Relaxed point defects in Ti8N7 (P-1)

Each is one defect in a periodic cell, named by the atoms that it adds and removes. Nearby atoms may have rearranged, and its site needn't be the most stable one. Unless it was free, the lattice is the bulk crystal's, which may come from another functional.

Cu in place of one Ti atom (CuN42Ti47), relaxed in r2SCAN:
90
Lattice="4.3258 6.8554 -5.7299 -1.7259 8.4403 5.7095 10.37 0.0043 -0.0032" pbc="T T T"
Cu 8.935 7.338 -4.554
N 6.861 6.388 -4.302
N 12.097 6.417 -4.305
Ti 13.787 7.606 -3.883
N 5.199 8.738 -3.586
N 10.41 8.77 -3.575
Ti 2.605 4.824 -3.221
Ti 7.803 4.864 -3.216
Ti 6.961 9.883 -3.207
Ti 12.156 9.942 -3.223
N 4.325 5.983 -2.865
N 3.473 11.085 -2.867
N 8.643 11.079 -2.869
N 9.518 5.954 -2.825
Ti 6.068 7.146 -2.528
Ti 11.187 7.138 -2.516
N 3.457 3.23 -2.141
N 8.647 3.228 -2.135
N 2.594 8.317 -2.149
N 7.75 8.354 -2.094
Ti 5.235 4.371 -1.851
Ti 9.535 9.437 -1.881
Ti 10.434 4.335 -1.841
Ti 4.383 9.451 -1.849
N 6.925 5.558 -1.427
N 12.1 5.562 -1.438
N 6.06 10.647 -1.428
N 11.236 10.641 -1.44
Ti 8.601 6.809 -1.165
Ti 4.291 1.69 -1.107
Ti 9.491 1.676 -1.093
Ti 3.429 6.776 -1.105
Ti 7.753 11.86 -1.109
Ti 12.942 11.866 -1.114
N 0.869 2.744 -0.699
N 6.04 2.766 -0.708
N 5.177 7.861 -0.717
N 10.351 7.863 -0.726
N 4.305 12.948 -0.725
N 9.496 12.954 -0.725
Ti 2.501 3.923 -0.394
Ti 7.706 3.901 -0.373
Ti 12.021 9.001 -0.396
Ti 5.958 14.081 -0.379
Ti 11.163 14.097 -0.396
Ti 6.817 9.009 -0.337
Ti 1.846 1.204 0.408
Ti 7 1.226 0.388
Ti 0.931 6.312 0.366
Ti 6.121 6.315 0.362
Ti 5.254 11.404 0.374
Ti 10.442 11.406 0.363
N 3.45 2.393 0.7
N 8.661 2.358 0.716
N 2.595 7.446 0.706
N 7.783 7.449 0.699
N 6.926 12.542 0.704
N 12.096 12.54 0.694
Ti 0.044 3.434 1.105
Ti 5.199 3.401 1.115
Ti 4.331 8.538 1.104
Ti 9.528 8.535 1.086
Ti 3.453 13.604 1.081
Ti 8.673 13.622 1.097
N 1.727 4.655 1.422
N 6.902 4.658 1.418
N 6.029 9.762 1.438
N 11.224 9.754 1.41
Ti 3.407 5.842 1.842
Ti 8.591 5.859 1.835
Ti 2.545 10.936 1.834
Ti 7.729 10.947 1.839
N 5.176 6.982 2.141
N 10.363 6.987 2.131
N 4.32 12.089 2.13
N 9.51 12.07 2.13
Ti 1.733 8.164 2.492
Ti 6.914 8.168 2.499
N 3.453 9.324 2.86
N 8.642 9.322 2.851
Ti 0.851 5.369 3.213
Ti 6.035 5.368 3.213
Ti 5.18 10.483 3.213
Ti 10.363 10.472 3.213
N 2.588 6.559 3.582
N 7.775 6.563 3.575
Ti -0.821 7.698 3.872
Ti 4.359 7.701 3.883
N 0.874 8.886 4.295
N 6.057 8.896 4.298

Cu in place of one N atom (CuN41Ti48), relaxed in r2SCAN:
90
Lattice="4.3258 6.8554 -5.7299 -1.7259 8.4403 5.7095 10.37 0.0043 -0.0032" pbc="T T T"
Cu 6.9 6.426 -4.371
N 12.098 6.413 -4.308
Ti 13.804 7.601 -3.906
Ti 8.75 7.69 -3.828
N 5.186 8.755 -3.597
N 10.409 8.784 -3.574
Ti 2.599 4.831 -3.222
Ti 6.932 9.911 -3.236
Ti 12.121 9.927 -3.231
Ti 7.854 4.724 -3.119
N 4.315 5.963 -2.864
N 9.518 5.99 -2.86
Ti 11.238 7.141 -2.51
Ti 5.969 7.143 -2.376
N 2.608 8.317 -2.153
N 3.461 3.209 -2.14
N 8.662 3.187 -2.136
N 7.794 8.334 -2.139
Ti 10.427 4.376 -1.862
Ti 4.371 9.465 -1.858
Ti 5.235 4.35 -1.844
Ti 9.561 9.484 -1.822
N 6.923 5.538 -1.406
N 1.734 5.552 -1.435
N 6.062 10.644 -1.437
N 11.249 10.647 -1.438
Ti 4.293 1.66 -1.079
Ti 9.468 1.664 -1.11
Ti 3.425 6.764 -1.105
Ti 8.614 6.773 -1.114
Ti 7.772 11.839 -1.129
Ti 12.943 11.857 -1.128
N 6.046 2.756 -0.711
N 11.213 2.823 -0.741
N 5.166 7.882 -0.696
N 10.367 7.864 -0.72
N 4.318 12.926 -0.744
N 9.499 12.951 -0.733
Ti 6.032 14.026 -0.558
Ti 2.542 3.944 -0.379
Ti 7.707 3.898 -0.358
Ti 6.852 9.005 -0.373
Ti 12.036 8.999 -0.385
Ti 11.157 14.086 -0.399
Ti 1.744 1.353 0.277
Ti 6.996 1.204 0.361
Ti 0.937 6.315 0.362
Ti 6.132 6.301 0.376
Ti 5.264 11.407 0.368
Ti 10.431 11.399 0.355
N 8.655 2.349 0.713
N 3.469 2.369 0.708
N 2.602 7.445 0.699
N 7.791 7.444 0.708
N 6.938 12.518 0.682
N 12.061 12.5 0.686
Ti 0.02 3.454 1.096
Ti 5.216 3.456 1.097
Ti 4.349 8.531 1.091
Ti 9.527 8.538 1.085
Ti 3.353 13.49 1.079
Ti 8.648 13.651 1.067
N 1.725 4.659 1.409
N 6.913 4.661 1.423
N 6.041 9.749 1.415
N 11.224 9.754 1.404
Ti 3.419 5.839 1.812
Ti 8.601 5.854 1.834
Ti 2.551 10.905 1.842
Ti 7.74 10.925 1.817
N 5.187 6.981 2.126
N 10.366 6.987 2.13
N 4.317 12.053 2.13
N 9.499 12.09 2.113
Ti 1.736 8.176 2.466
Ti 6.931 8.165 2.496
N 9.503 4.226 2.847
N 8.645 9.32 2.849
N 4.329 4.226 2.85
N 3.458 9.309 2.855
Ti 0.85 5.345 3.185
Ti 6.045 5.382 3.207
Ti 5.166 10.468 3.203
Ti 10.362 10.473 3.186
N 2.614 6.529 3.519
N 7.783 6.559 3.572
Ti -0.815 7.695 3.89
Ti 4.378 7.697 3.859
N 0.879 8.897 4.256
N 6.064 8.883 4.29
